Relaxed structures from a DFT study of the etch step (*Ge)2(*GeH)GeH + MeOH(g) → (*Ge)2(*GeH)Ge(OCH3) + H2(g) (MeOH replacing H) on Ge(100)-(2×1), with one H on each dimer atom

They can include metastable forms, forms that only their symmetry keeps from distorting, and reference structures, such as a clean host or a free molecule. Many lattices were held, and may come from another functional. Learned potentials proposed many of the starting structures, and made any amorphous part.

A slab (1 C, 56 Ge, 28 H and 1 O atoms), relaxed in r2SCAN+rVV10 with the first 32 atoms held:
86
Lattice="11.3135 0 0 0 11.3135 0 0 0 27.5" pbc="T T F"
H 3.677 0.849 6.007
H 9.331 0.846 6
H 4.808 1.98 6.007
H 10.467 1.982 6
H 0.846 3.674 6
H 6.505 3.677 6.007
H 1.982 4.811 6
H 7.637 4.808 6.007
H 3.674 6.503 6
H 9.334 6.505 6.007
H 4.811 7.639 6
H 10.465 7.637 6.007
H 0.849 9.334 6.007
H 6.503 9.331 6
H 1.98 10.465 6.007
H 7.639 10.467 6
Ge 2.828 0 6.937
Ge 8.485 0 6.937
Ge 0 2.828 6.937
Ge 5.657 2.828 6.937
Ge 2.828 5.657 6.937
Ge 8.485 5.657 6.937
Ge 0 8.485 6.937
Ge 5.657 8.485 6.937
Ge 1.414 1.414 8.352
Ge 7.071 1.414 8.352
Ge 4.243 4.243 8.352
Ge 9.899 4.243 8.352
Ge 1.414 7.071 8.352
Ge 7.071 7.071 8.352
Ge 4.243 9.899 8.352
Ge 9.899 9.899 8.352
Ge 11.289 0.023 9.762
Ge 8.505 2.807 9.765
Ge 2.807 2.851 9.764
Ge 0.022 5.636 9.763
Ge 5.634 5.679 9.762
Ge 2.849 8.463 9.764
Ge 8.463 8.507 9.764
Ge 5.68 11.29 9.761
Ge 4.242 1.411 11.092
Ge 7.068 4.244 11.095
Ge 9.901 7.072 11.094
Ge 1.408 9.896 11.093
Ge 9.899 1.415 11.264
Ge 1.413 4.244 11.263
Ge 4.241 7.069 11.264
Ge 7.071 9.9 11.262
Ge 5.652 2.828 12.461
Ge 8.488 5.657 12.457
Ge 0 8.482 12.468
Ge 2.823 11.312 12.454
Ge 0 2.83 12.725
Ge 2.827 5.657 12.731
Ge 5.652 8.486 12.724
Ge 8.485 11.312 12.725
Ge 1.493 1.333 14.015
Ge 6.985 1.492 14.016
Ge 4.313 4.151 14.029
Ge 9.82 4.325 14.019
Ge 7.156 6.995 14.013
Ge 1.334 7.152 14.035
Ge 9.977 9.819 14.023
Ge 4.156 9.981 14.016
Ge 5.122 0.528 15.28
Ge 3.347 2.288 15.294
Ge 7.959 3.351 15.275
Ge 6.197 5.12 15.258
Ge 10.776 6.187 15.29
Ge 9.012 7.956 15.288
Ge 2.291 9.029 15.288
Ge 0.522 10.793 15.285
H 2.674 5.32 16.531
H 5.507 0.141 16.726
H 2.969 2.668 16.741
H 8.328 2.984 16.731
H 5.865 5.506 16.718
H 11.137 5.801 16.743
H 8.629 8.333 16.737
H 2.669 8.681 16.745
H 0.145 11.177 16.735
H 3.631 6.584 17.35
C 2.998 5.703 17.512
H 4.504 4.535 17.873
H 2.111 6.012 18.067
O 3.65 4.71 18.284

A slab (1 C, 56 Ge, 28 H and 1 O atoms), relaxed in r2SCAN+rVV10 with the first 32 atoms held:
86
Lattice="11.3135 0 0 0 11.3135 0 0 0 27.5" pbc="T T F"
H 3.677 0.849 6.007
H 9.331 0.846 6
H 4.808 1.98 6.007
H 10.467 1.982 6
H 0.846 3.674 6
H 6.505 3.677 6.007
H 1.982 4.811 6
H 7.637 4.808 6.007
H 3.674 6.503 6
H 9.334 6.505 6.007
H 4.811 7.639 6
H 10.465 7.637 6.007
H 0.849 9.334 6.007
H 6.503 9.331 6
H 1.98 10.465 6.007
H 7.639 10.467 6
Ge 2.828 0 6.937
Ge 8.485 0 6.937
Ge 0 2.828 6.937
Ge 5.657 2.828 6.937
Ge 2.828 5.657 6.937
Ge 8.485 5.657 6.937
Ge 0 8.485 6.937
Ge 5.657 8.485 6.937
Ge 1.414 1.414 8.352
Ge 7.071 1.414 8.352
Ge 4.243 4.243 8.352
Ge 9.899 4.243 8.352
Ge 1.414 7.071 8.352
Ge 7.071 7.071 8.352
Ge 4.243 9.899 8.352
Ge 9.899 9.899 8.352
Ge 11.291 0.022 9.764
Ge 2.808 2.849 9.764
Ge 8.507 2.806 9.765
Ge 0.022 5.632 9.761
Ge 5.636 5.677 9.764
Ge 2.851 8.463 9.764
Ge 8.464 8.504 9.765
Ge 5.679 11.291 9.759
Ge 4.243 1.409 11.094
Ge 7.068 4.24 11.099
Ge 9.897 7.062 11.096
Ge 1.412 9.896 11.093
Ge 9.897 1.412 11.265
Ge 1.412 4.241 11.261
Ge 4.241 7.067 11.264
Ge 7.066 9.898 11.258
Ge 5.654 2.824 12.465
Ge 8.48 5.655 12.471
Ge 0 8.479 12.458
Ge 2.827 11.309 12.461
Ge 0.002 2.827 12.726
Ge 2.823 5.655 12.726
Ge 5.656 8.484 12.723
Ge 8.48 11.308 12.722
Ge 1.495 1.331 14.02
Ge 6.988 1.483 14.022
Ge 4.308 4.156 14.023
Ge 9.825 4.321 14.026
Ge 7.153 7.005 14.031
Ge 1.331 7.15 14.026
Ge 9.978 9.815 14.012
Ge 4.159 9.976 14.023
Ge 6.229 5.079 15.249
Ge 5.124 0.524 15.29
Ge 3.355 2.29 15.29
Ge 7.99 3.316 15.294
Ge 10.784 6.188 15.294
Ge 9.021 7.962 15.293
Ge 2.288 9.022 15.286
Ge 0.519 10.787 15.278
H 5.099 7.43 16.63
H 5.507 0.143 16.739
H 2.97 2.672 16.738
H 8.345 2.946 16.75
H 11.18 5.809 16.739
H 3.851 6.157 16.677
H 8.641 8.362 16.736
H 2.656 8.656 16.743
H 0.137 11.167 16.728
O 5.814 5.488 16.955
C 4.812 6.479 17.107
H 8.075 5.688 18.083
H 4.672 6.657 18.177
H 8.799 5.723 18.264

A slab (1 C, 56 Ge, 28 H and 1 O atoms), relaxed in r2SCAN+rVV10 with the first 32 atoms held:
86
Lattice="11.3135 0 0 0 11.3135 0 0 0 27.5" pbc="T T F"
H 3.677 0.849 6.007
H 9.331 0.846 6
H 4.808 1.98 6.007
H 10.467 1.982 6
H 0.846 3.674 6
H 6.505 3.677 6.007
H 1.982 4.811 6
H 7.637 4.808 6.007
H 3.674 6.503 6
H 9.334 6.505 6.007
H 4.811 7.639 6
H 10.465 7.637 6.007
H 0.849 9.334 6.007
H 6.503 9.331 6
H 1.98 10.465 6.007
H 7.639 10.467 6
Ge 2.828 0 6.937
Ge 8.485 0 6.937
Ge 0 2.828 6.937
Ge 5.657 2.828 6.937
Ge 2.828 5.657 6.937
Ge 8.485 5.657 6.937
Ge 0 8.485 6.937
Ge 5.657 8.485 6.937
Ge 1.414 1.414 8.352
Ge 7.071 1.414 8.352
Ge 4.243 4.243 8.352
Ge 9.899 4.243 8.352
Ge 1.414 7.071 8.352
Ge 7.071 7.071 8.352
Ge 4.243 9.899 8.352
Ge 9.899 9.899 8.352
Ge 11.288 0.025 9.761
Ge 8.506 2.807 9.763
Ge 2.807 2.851 9.764
Ge 0.022 5.635 9.761
Ge 5.633 5.681 9.763
Ge 2.849 8.466 9.764
Ge 8.461 8.509 9.765
Ge 5.678 11.293 9.763
Ge 4.242 1.414 11.095
Ge 7.07 4.244 11.092
Ge 9.898 7.069 11.091
Ge 1.414 9.906 11.091
Ge 9.897 1.416 11.263
Ge 1.414 4.246 11.263
Ge 4.247 7.079 11.264
Ge 7.067 9.902 11.266
Ge 5.657 2.829 12.459
Ge 8.48 5.66 12.459
Ge 11.311 8.49 12.452
Ge 2.832 11.311 12.464
Ge 8.481 0.004 12.728
Ge 0 2.83 12.725
Ge 2.831 5.666 12.721
Ge 5.656 8.493 12.738
Ge 1.496 1.338 14.016
Ge 6.986 1.498 14.027
Ge 4.321 4.166 14.013
Ge 9.821 4.33 14.015
Ge 7.157 6.999 14.025
Ge 1.333 7.159 14.013
Ge 9.976 9.819 14.016
Ge 4.164 9.988 14.038
Ge 5.12 0.541 15.294
Ge 3.355 2.309 15.28
Ge 7.962 3.36 15.282
Ge 6.193 5.124 15.267
Ge 10.789 6.191 15.276
Ge 9.021 7.954 15.283
Ge 2.287 9.028 15.28
Ge 0.519 10.793 15.278
H 5.08 7.763 16.44
O 5.679 8.517 16.493
H 2.97 2.698 16.727
H 8.333 2.99 16.738
H 5.803 5.496 16.717
H 11.173 5.807 16.725
H 8.675 8.328 16.741
H 2.651 8.636 16.735
H 0.133 11.17 16.729
H 5.492 0.194 16.752
C 5.98 8.734 17.869
H 6.695 9.555 17.908
H 6.436 7.848 18.326
H 5.086 9.018 18.436

A slab (1 C, 56 Ge, 28 H and 1 O atoms), relaxed in r2SCAN+rVV10 with the first 32 atoms held:
86
Lattice="11.3135 0 0 0 11.3135 0 0 0 27.5" pbc="T T F"
H 3.677 0.849 6.007
H 9.331 0.846 6
H 4.808 1.98 6.007
H 10.467 1.982 6
H 0.846 3.674 6
H 6.505 3.677 6.007
H 1.982 4.811 6
H 7.637 4.808 6.007
H 3.674 6.503 6
H 9.334 6.505 6.007
H 4.811 7.639 6
H 10.465 7.637 6.007
H 0.849 9.334 6.007
H 6.503 9.331 6
H 1.98 10.465 6.007
H 7.639 10.467 6
Ge 2.828 0 6.937
Ge 8.485 0 6.937
Ge 0 2.828 6.937
Ge 5.657 2.828 6.937
Ge 2.828 5.657 6.937
Ge 8.485 5.657 6.937
Ge 0 8.485 6.937
Ge 5.657 8.485 6.937
Ge 1.414 1.414 8.352
Ge 7.071 1.414 8.352
Ge 4.243 4.243 8.352
Ge 9.899 4.243 8.352
Ge 1.414 7.071 8.352
Ge 7.071 7.071 8.352
Ge 4.243 9.899 8.352
Ge 9.899 9.899 8.352
Ge 11.289 0.024 9.761
Ge 2.807 2.85 9.764
Ge 8.506 2.807 9.763
Ge 0.022 5.635 9.762
Ge 5.632 5.683 9.762
Ge 2.851 8.464 9.764
Ge 8.462 8.508 9.765
Ge 5.679 11.29 9.763
Ge 4.241 1.41 11.094
Ge 7.068 4.246 11.091
Ge 9.899 7.071 11.093
Ge 1.41 9.898 11.091
Ge 9.893 1.409 11.262
Ge 1.411 4.241 11.262
Ge 4.242 7.073 11.267
Ge 7.065 9.896 11.267
Ge 5.654 2.83 12.456
Ge 8.481 5.659 12.459
Ge 11.311 8.486 12.46
Ge 2.822 11.311 12.46
Ge 11.307 2.825 12.72
Ge 2.825 5.659 12.724
Ge 5.657 8.482 12.739
Ge 8.483 11.307 12.73
Ge 1.481 1.328 14.016
Ge 6.989 1.498 14.016
Ge 4.322 4.166 14.014
Ge 9.816 4.323 14.015
Ge 7.16 6.99 14.033
Ge 1.33 7.152 14.019
Ge 9.976 9.812 14.025
Ge 4.15 9.975 14.026
Ge 5.104 0.551 15.259
Ge 3.336 2.313 15.27
Ge 7.954 3.358 15.281
Ge 6.186 5.122 15.281
Ge 10.785 6.18 15.281
Ge 9.024 7.951 15.301
Ge 2.286 9.014 15.29
Ge 0.52 10.784 15.291
H 5.855 8.605 16.543
H 5.459 0.22 16.734
H 2.97 2.682 16.727
H 8.332 2.973 16.731
H 5.798 5.485 16.727
H 11.177 5.791 16.726
H 8.658 8.338 16.747
H 2.662 8.627 16.739
H 0.143 11.168 16.74
C 5.886 8.706 17.64
H 6.698 10.468 17.711
H 4.892 9.01 17.989
H 6.119 7.728 18.063
O 6.903 9.596 18.069

A slab (1 C, 56 Ge, 28 H and 1 O atoms), relaxed in r2SCAN+rVV10 with the first 32 atoms held:
86
Lattice="11.3135 0 0 0 11.3135 0 0 0 27.5" pbc="T T F"
H 3.677 0.849 6.007
H 9.331 0.846 6
H 4.808 1.98 6.007
H 10.467 1.982 6
H 0.846 3.674 6
H 6.505 3.677 6.007
H 1.982 4.811 6
H 7.637 4.808 6.007
H 3.674 6.503 6
H 9.334 6.505 6.007
H 4.811 7.639 6
H 10.465 7.637 6.007
H 0.849 9.334 6.007
H 6.503 9.331 6
H 1.98 10.465 6.007
H 7.639 10.467 6
Ge 2.828 0 6.937
Ge 8.485 0 6.937
Ge 0 2.828 6.937
Ge 5.657 2.828 6.937
Ge 2.828 5.657 6.937
Ge 8.485 5.657 6.937
Ge 0 8.485 6.937
Ge 5.657 8.485 6.937
Ge 1.414 1.414 8.352
Ge 7.071 1.414 8.352
Ge 4.243 4.243 8.352
Ge 9.899 4.243 8.352
Ge 1.414 7.071 8.352
Ge 7.071 7.071 8.352
Ge 4.243 9.899 8.352
Ge 9.899 9.899 8.352
Ge 11.287 0.027 9.761
Ge 8.505 2.811 9.764
Ge 2.804 2.853 9.762
Ge 0.021 5.635 9.762
Ge 5.631 5.683 9.761
Ge 2.849 8.466 9.763
Ge 8.462 8.508 9.764
Ge 5.678 11.293 9.762
Ge 4.243 1.418 11.088
Ge 7.068 4.251 11.093
Ge 9.898 7.07 11.094
Ge 1.41 9.903 11.088
Ge 9.898 1.419 11.264
Ge 1.41 4.245 11.263
Ge 4.243 7.076 11.262
Ge 7.073 9.905 11.263
Ge 2.826 0.004 12.452
Ge 5.657 2.832 12.453
Ge 8.48 5.664 12.465
Ge 11.312 8.489 12.455
Ge 8.487 0.004 12.727
Ge 11.31 2.834 12.729
Ge 2.826 5.663 12.72
Ge 5.659 8.491 12.726
Ge 1.496 1.337 14.016
Ge 6.988 1.501 14.015
Ge 4.317 4.161 14.005
Ge 9.817 4.334 14.025
Ge 7.16 7.008 14.031
Ge 1.333 7.158 14.013
Ge 9.985 9.823 14.018
Ge 4.161 9.988 14.012
Ge 5.127 0.535 15.278
Ge 3.36 2.302 15.278
Ge 7.951 3.363 15.282
Ge 6.18 5.128 15.258
Ge 10.786 6.199 15.283
Ge 9.023 7.974 15.299
Ge 2.302 9.019 15.275
Ge 0.535 10.787 15.28
H 5.507 0.151 16.726
H 2.98 2.687 16.727
H 8.315 2.983 16.737
H 5.757 5.474 16.705
H 11.182 5.814 16.728
H 8.639 8.353 16.745
H 2.685 8.635 16.724
H 0.156 11.163 16.732
H 8.528 5.722 17.551
H 6.483 6.752 18.047
C 8.145 5.897 18.567
O 7.228 6.977 18.615
H 7.706 4.962 18.937
H 8.987 6.166 19.206

A slab (1 C, 56 Ge, 28 H and 1 O atoms), relaxed in r2SCAN+rVV10 with the first 32 atoms held:
86
Lattice="11.3135 0 0 0 11.3135 0 0 0 27.5" pbc="T T F"
H 3.677 0.849 6.007
H 9.331 0.846 6
H 4.808 1.98 6.007
H 10.467 1.982 6
H 0.846 3.674 6
H 6.505 3.677 6.007
H 1.982 4.811 6
H 7.637 4.808 6.007
H 3.674 6.503 6
H 9.334 6.505 6.007
H 4.811 7.639 6
H 10.465 7.637 6.007
H 0.849 9.334 6.007
H 6.503 9.331 6
H 1.98 10.465 6.007
H 7.639 10.467 6
Ge 2.828 0 6.937
Ge 8.485 0 6.937
Ge 0 2.828 6.937
Ge 5.657 2.828 6.937
Ge 2.828 5.657 6.937
Ge 8.485 5.657 6.937
Ge 0 8.485 6.937
Ge 5.657 8.485 6.937
Ge 1.414 1.414 8.352
Ge 7.071 1.414 8.352
Ge 4.243 4.243 8.352
Ge 9.899 4.243 8.352
Ge 1.414 7.071 8.352
Ge 7.071 7.071 8.352
Ge 4.243 9.899 8.352
Ge 9.899 9.899 8.352
Ge 11.29 0.024 9.763
Ge 8.509 2.805 9.761
Ge 2.802 2.855 9.763
Ge 0.019 5.638 9.763
Ge 5.63 5.683 9.762
Ge 2.847 8.467 9.766
Ge 8.463 8.507 9.765
Ge 5.677 11.292 9.761
Ge 4.237 1.412 11.087
Ge 7.071 4.245 11.085
Ge 9.901 7.076 11.098
Ge 1.407 9.9 11.099
Ge 9.899 1.416 11.264
Ge 1.411 4.25 11.265
Ge 4.237 7.072 11.265
Ge 7.068 9.901 11.262
Ge 5.662 2.822 12.445
Ge 2.822 0.005 12.462
Ge 8.483 5.658 12.456
Ge 0.006 8.479 12.475
Ge 11.312 2.833 12.727
Ge 2.819 5.666 12.735
Ge 5.648 8.49 12.725
Ge 8.486 11.311 12.725
Ge 1.492 1.34 14.025
Ge 6.987 1.491 14.013
Ge 4.32 4.15 13.996
Ge 9.819 4.332 14.02
Ge 7.153 7.002 14.012
Ge 9.981 9.821 14.023
Ge 4.155 9.984 14.022
Ge 1.336 7.153 14.054
Ge 6.195 5.121 15.247
Ge 5.126 0.531 15.28
Ge 3.362 2.302 15.285
Ge 7.958 3.352 15.273
Ge 10.78 6.19 15.295
Ge 9.013 7.958 15.286
Ge 2.298 9.024 15.297
Ge 0.528 10.791 15.288
H 3.69 5.473 16.442
O 2.786 5.746 16.642
H 5.515 0.152 16.729
H 2.999 2.688 16.738
H 8.32 2.985 16.732
H 5.805 5.491 16.702
H 11.123 5.798 16.75
H 8.618 8.339 16.733
H 0.143 11.178 16.736
H 2.684 8.687 16.754
C 2.697 5.925 18.052
H 1.695 6.301 18.263
H 3.428 6.657 18.415
H 2.837 4.979 18.589

A slab (1 C, 56 Ge, 26 H and 1 O atoms), relaxed in r2SCAN+rVV10 with the first 32 atoms held:
84
Lattice="11.3135 0 0 0 11.3135 0 0 0 27.5" pbc="T T F"
H 3.677 0.849 6.007
H 9.331 0.846 6
H 4.808 1.98 6.007
H 10.467 1.982 6
H 0.846 3.674 6
H 6.505 3.677 6.007
H 1.982 4.811 6
H 7.637 4.808 6.007
H 3.674 6.503 6
H 9.334 6.505 6.007
H 4.811 7.639 6
H 10.465 7.637 6.007
H 0.849 9.334 6.007
H 6.503 9.331 6
H 1.98 10.465 6.007
H 7.639 10.467 6
Ge 2.828 0 6.937
Ge 8.485 0 6.937
Ge 0 2.828 6.937
Ge 5.657 2.828 6.937
Ge 2.828 5.657 6.937
Ge 8.485 5.657 6.937
Ge 0 8.485 6.937
Ge 5.657 8.485 6.937
Ge 1.414 1.414 8.352
Ge 7.071 1.414 8.352
Ge 4.243 4.243 8.352
Ge 9.899 4.243 8.352
Ge 1.414 7.071 8.352
Ge 7.071 7.071 8.352
Ge 4.243 9.899 8.352
Ge 9.899 9.899 8.352
Ge 11.291 0.022 9.763
Ge 8.508 2.806 9.764
Ge 2.807 2.851 9.764
Ge 0.021 5.635 9.759
Ge 5.633 5.68 9.763
Ge 2.849 8.464 9.765
Ge 8.463 8.507 9.763
Ge 5.678 11.293 9.759
Ge 4.245 1.414 11.093
Ge 7.072 4.244 11.092
Ge 9.901 7.07 11.092
Ge 1.414 9.901 11.096
Ge 9.901 1.414 11.264
Ge 1.412 4.245 11.259
Ge 4.243 7.072 11.263
Ge 7.07 9.903 11.257
Ge 2.831 0.001 12.462
Ge 5.659 2.83 12.462
Ge 8.486 5.656 12.461
Ge 0.002 8.484 12.461
Ge 0.005 2.829 12.724
Ge 2.825 5.657 12.722
Ge 5.658 8.49 12.722
Ge 8.485 11.309 12.724
Ge 1.498 1.336 14.021
Ge 6.992 1.487 14.019
Ge 4.311 4.161 14.019
Ge 9.828 4.323 14.019
Ge 7.155 7.003 14.018
Ge 1.334 7.151 14.025
Ge 9.98 9.817 14.02
Ge 4.163 9.981 14.026
Ge 6.23 5.085 15.247
Ge 5.128 0.531 15.29
Ge 3.358 2.298 15.289
Ge 7.993 3.323 15.289
Ge 10.784 6.186 15.29
Ge 9.018 7.956 15.289
Ge 2.292 9.023 15.286
Ge 0.525 10.79 15.28
H 3.876 6.236 16.598
H 5.157 7.475 16.648
H 5.51 0.15 16.74
H 2.977 2.68 16.738
H 8.353 2.963 16.747
H 11.165 5.804 16.74
H 8.634 8.338 16.736
H 2.658 8.658 16.744
H 0.146 11.168 16.731
O 5.809 5.507 16.947
C 4.825 6.518 17.081
H 4.638 6.668 18.148

A slab (1 C, 56 Ge, 26 H and 1 O atoms), relaxed in r2SCAN+rVV10 with the first 32 atoms held:
84
Lattice="11.3135 0 0 0 11.3135 0 0 0 27.5" pbc="T T F"
H 3.677 0.849 6.007
H 9.331 0.846 6
H 4.808 1.98 6.007
H 10.467 1.982 6
H 0.846 3.674 6
H 6.505 3.677 6.007
H 1.982 4.811 6
H 7.637 4.808 6.007
H 3.674 6.503 6
H 9.334 6.505 6.007
H 4.811 7.639 6
H 10.465 7.637 6.007
H 0.849 9.334 6.007
H 6.503 9.331 6
H 1.98 10.465 6.007
H 7.639 10.467 6
Ge 2.828 0 6.937
Ge 8.485 0 6.937
Ge 0 2.828 6.937
Ge 5.657 2.828 6.937
Ge 2.828 5.657 6.937
Ge 8.485 5.657 6.937
Ge 0 8.485 6.937
Ge 5.657 8.485 6.937
Ge 1.414 1.414 8.352
Ge 7.071 1.414 8.352
Ge 4.243 4.243 8.352
Ge 9.899 4.243 8.352
Ge 1.414 7.071 8.352
Ge 7.071 7.071 8.352
Ge 4.243 9.899 8.352
Ge 9.899 9.899 8.352
Ge 11.29 0.023 9.762
Ge 8.505 2.806 9.766
Ge 2.807 2.851 9.765
Ge 0.023 5.634 9.759
Ge 5.634 5.679 9.763
Ge 2.851 8.461 9.764
Ge 8.463 8.507 9.762
Ge 5.678 11.296 9.761
Ge 4.246 1.42 11.099
Ge 7.068 4.243 11.097
Ge 9.903 7.071 11.088
Ge 1.414 9.898 11.091
Ge 9.9 1.415 11.264
Ge 1.413 4.244 11.262
Ge 4.243 7.068 11.265
Ge 7.07 9.904 11.256
Ge 5.656 2.835 12.477
Ge 8.495 5.652 12.455
Ge 0 8.484 12.459
Ge 2.833 11.309 12.456
Ge 0.003 2.828 12.726
Ge 2.823 5.655 12.729
Ge 5.657 8.492 12.716
Ge 8.486 11.308 12.725
Ge 1.495 1.324 14.01
Ge 6.993 1.486 14.025
Ge 4.3 4.158 14.044
Ge 9.821 4.318 14.026
Ge 7.17 7.013 13.997
Ge 1.33 7.152 14.023
Ge 9.981 9.815 14.02
Ge 4.161 9.975 14.021
Ge 6.212 5.146 15.239
Ge 5.131 0.518 15.288
Ge 3.35 2.273 15.29
Ge 7.965 3.339 15.288
Ge 10.781 6.186 15.288
Ge 9.017 7.957 15.289
Ge 2.297 9.013 15.286
Ge 0.529 10.782 15.28
H 5.509 0.14 16.741
H 2.943 2.628 16.739
H 8.334 2.982 16.748
H 11.159 5.81 16.74
H 8.622 8.339 16.733
H 2.675 8.638 16.737
H 0.15 11.169 16.729
O 5.863 5.746 16.9
H 4.074 4.807 17.425
H 5.547 3.89 17.825
C 5.116 4.899 17.758
H 5.126 5.344 18.756

A slab (1 C, 56 Ge, 26 H and 1 O atoms), relaxed in r2SCAN+rVV10 with the first 32 atoms held:
84
Lattice="11.3135 0 0 0 11.3135 0 0 0 27.5" pbc="T T F"
H 3.677 0.849 6.007
H 9.331 0.846 6
H 4.808 1.98 6.007
H 10.467 1.982 6
H 0.846 3.674 6
H 6.505 3.677 6.007
H 1.982 4.811 6
H 7.637 4.808 6.007
H 3.674 6.503 6
H 9.334 6.505 6.007
H 4.811 7.639 6
H 10.465 7.637 6.007
H 0.849 9.334 6.007
H 6.503 9.331 6
H 1.98 10.465 6.007
H 7.639 10.467 6
Ge 2.828 0 6.937
Ge 8.485 0 6.937
Ge 0 2.828 6.937
Ge 5.657 2.828 6.937
Ge 2.828 5.657 6.937
Ge 8.485 5.657 6.937
Ge 0 8.485 6.937
Ge 5.657 8.485 6.937
Ge 1.414 1.414 8.352
Ge 7.071 1.414 8.352
Ge 4.243 4.243 8.352
Ge 9.899 4.243 8.352
Ge 1.414 7.071 8.352
Ge 7.071 7.071 8.352
Ge 4.243 9.899 8.352
Ge 9.899 9.899 8.352
Ge 11.29 0.023 9.762
Ge 8.507 2.808 9.766
Ge 2.805 2.852 9.762
Ge 0.017 5.636 9.762
Ge 5.634 5.68 9.763
Ge 2.852 8.463 9.763
Ge 8.462 8.507 9.764
Ge 5.679 11.291 9.759
Ge 4.244 1.414 11.088
Ge 7.071 4.247 11.097
Ge 9.895 7.07 11.098
Ge 1.416 9.901 11.089
Ge 9.9 1.415 11.265
Ge 1.41 4.245 11.258
Ge 4.246 7.072 11.265
Ge 7.07 9.902 11.26
Ge 2.83 0.002 12.457
Ge 5.66 2.824 12.456
Ge 8.48 5.66 12.476
Ge 0.005 8.484 12.455
Ge 0.004 2.829 12.726
Ge 2.822 5.659 12.718
Ge 5.661 8.49 12.728
Ge 8.485 11.311 12.725
Ge 1.498 1.333 14.019
Ge 6.992 1.491 14.021
Ge 4.299 4.146 14.003
Ge 9.824 4.321 14.026
Ge 7.155 7.013 14.043
Ge 1.336 7.154 14.02
Ge 9.991 9.822 14.01
Ge 4.163 9.983 14.019
Ge 6.169 5.103 15.242
Ge 5.127 0.53 15.287
Ge 3.356 2.293 15.29
Ge 7.969 3.346 15.284
Ge 10.791 6.185 15.287
Ge 9.038 7.968 15.286
Ge 2.302 9.016 15.284
Ge 0.534 10.785 15.28
H 5.508 0.15 16.737
H 2.976 2.682 16.736
H 8.333 2.968 16.74
H 11.17 5.81 16.738
H 8.681 8.374 16.734
H 2.681 8.636 16.734
H 0.146 11.164 16.729
O 5.577 5.449 16.907
H 6.543 7.216 17.464
H 7.435 5.721 17.843
C 6.433 6.17 17.779
H 5.986 6.151 18.776

A slab (1 C, 56 Ge, 26 H and 1 O atoms), relaxed in r2SCAN+rVV10 with the first 32 atoms held:
84
Lattice="11.3135 0 0 0 11.3135 0 0 0 27.5" pbc="T T F"
H 3.677 0.848 6.007
H 9.331 0.846 6
H 4.808 1.98 6.007
H 10.467 1.982 6
H 0.846 3.674 6
H 6.505 3.677 6.007
H 1.982 4.811 6
H 7.637 4.808 6.007
H 3.674 6.503 6
H 9.334 6.505 6.007
H 4.811 7.639 6
H 10.465 7.637 6.007
H 0.848 9.334 6.007
H 6.503 9.331 6
H 1.98 10.465 6.007
H 7.639 10.467 6
Ge 2.828 0 6.937
Ge 8.485 0 6.937
Ge 0 2.828 6.937
Ge 5.657 2.828 6.937
Ge 2.828 5.657 6.937
Ge 8.485 5.657 6.937
Ge 0 8.485 6.937
Ge 5.657 8.485 6.937
Ge 1.414 1.414 8.352
Ge 7.071 1.414 8.352
Ge 4.243 4.243 8.352
Ge 9.899 4.243 8.352
Ge 1.414 7.071 8.352
Ge 7.071 7.071 8.352
Ge 4.243 9.899 8.352
Ge 9.899 9.899 8.352
Ge 11.29 0.023 9.765
Ge 8.506 2.807 9.766
Ge 2.807 2.851 9.764
Ge 0.02 5.635 9.761
Ge 5.633 5.681 9.764
Ge 2.849 8.465 9.766
Ge 8.463 8.506 9.765
Ge 5.678 11.294 9.762
Ge 4.244 1.415 11.098
Ge 7.069 4.245 11.097
Ge 9.899 7.068 11.097
Ge 1.413 9.9 11.099
Ge 9.899 1.414 11.266
Ge 1.412 4.244 11.259
Ge 4.242 7.072 11.265
Ge 7.069 9.901 11.259
Ge 2.831 -0.001 12.466
Ge 5.657 2.831 12.468
Ge 8.484 5.656 12.469
Ge -0.001 8.483 12.465
Ge 0.006 2.829 12.726
Ge 2.824 5.657 12.723
Ge 5.657 8.489 12.725
Ge 8.484 11.307 12.726
Ge 1.499 1.336 14.024
Ge 6.989 1.484 14.022
Ge 4.309 4.162 14.025
Ge 9.827 4.321 14.025
Ge 7.154 7.004 14.027
Ge 1.333 7.151 14.028
Ge 9.978 9.816 14.024
Ge 4.162 9.98 14.029
Ge 5.125 0.531 15.295
Ge 3.357 2.299 15.297
Ge 7.991 3.318 15.293
Ge 6.231 5.083 15.253
Ge 10.783 6.186 15.294
Ge 9.017 7.957 15.296
Ge 2.291 9.023 15.289
Ge 0.524 10.79 15.282
H 5.51 0.147 16.743
H 2.974 2.682 16.745
H 11.167 5.802 16.743
H 3.87 6.192 16.659
H 5.134 7.45 16.652
H 8.634 8.341 16.743
H 2.657 8.656 16.747
H 0.144 11.168 16.733
H 8.35 2.957 16.752
O 5.821 5.495 16.958
C 4.829 6.495 17.109
H 4.673 6.658 18.179
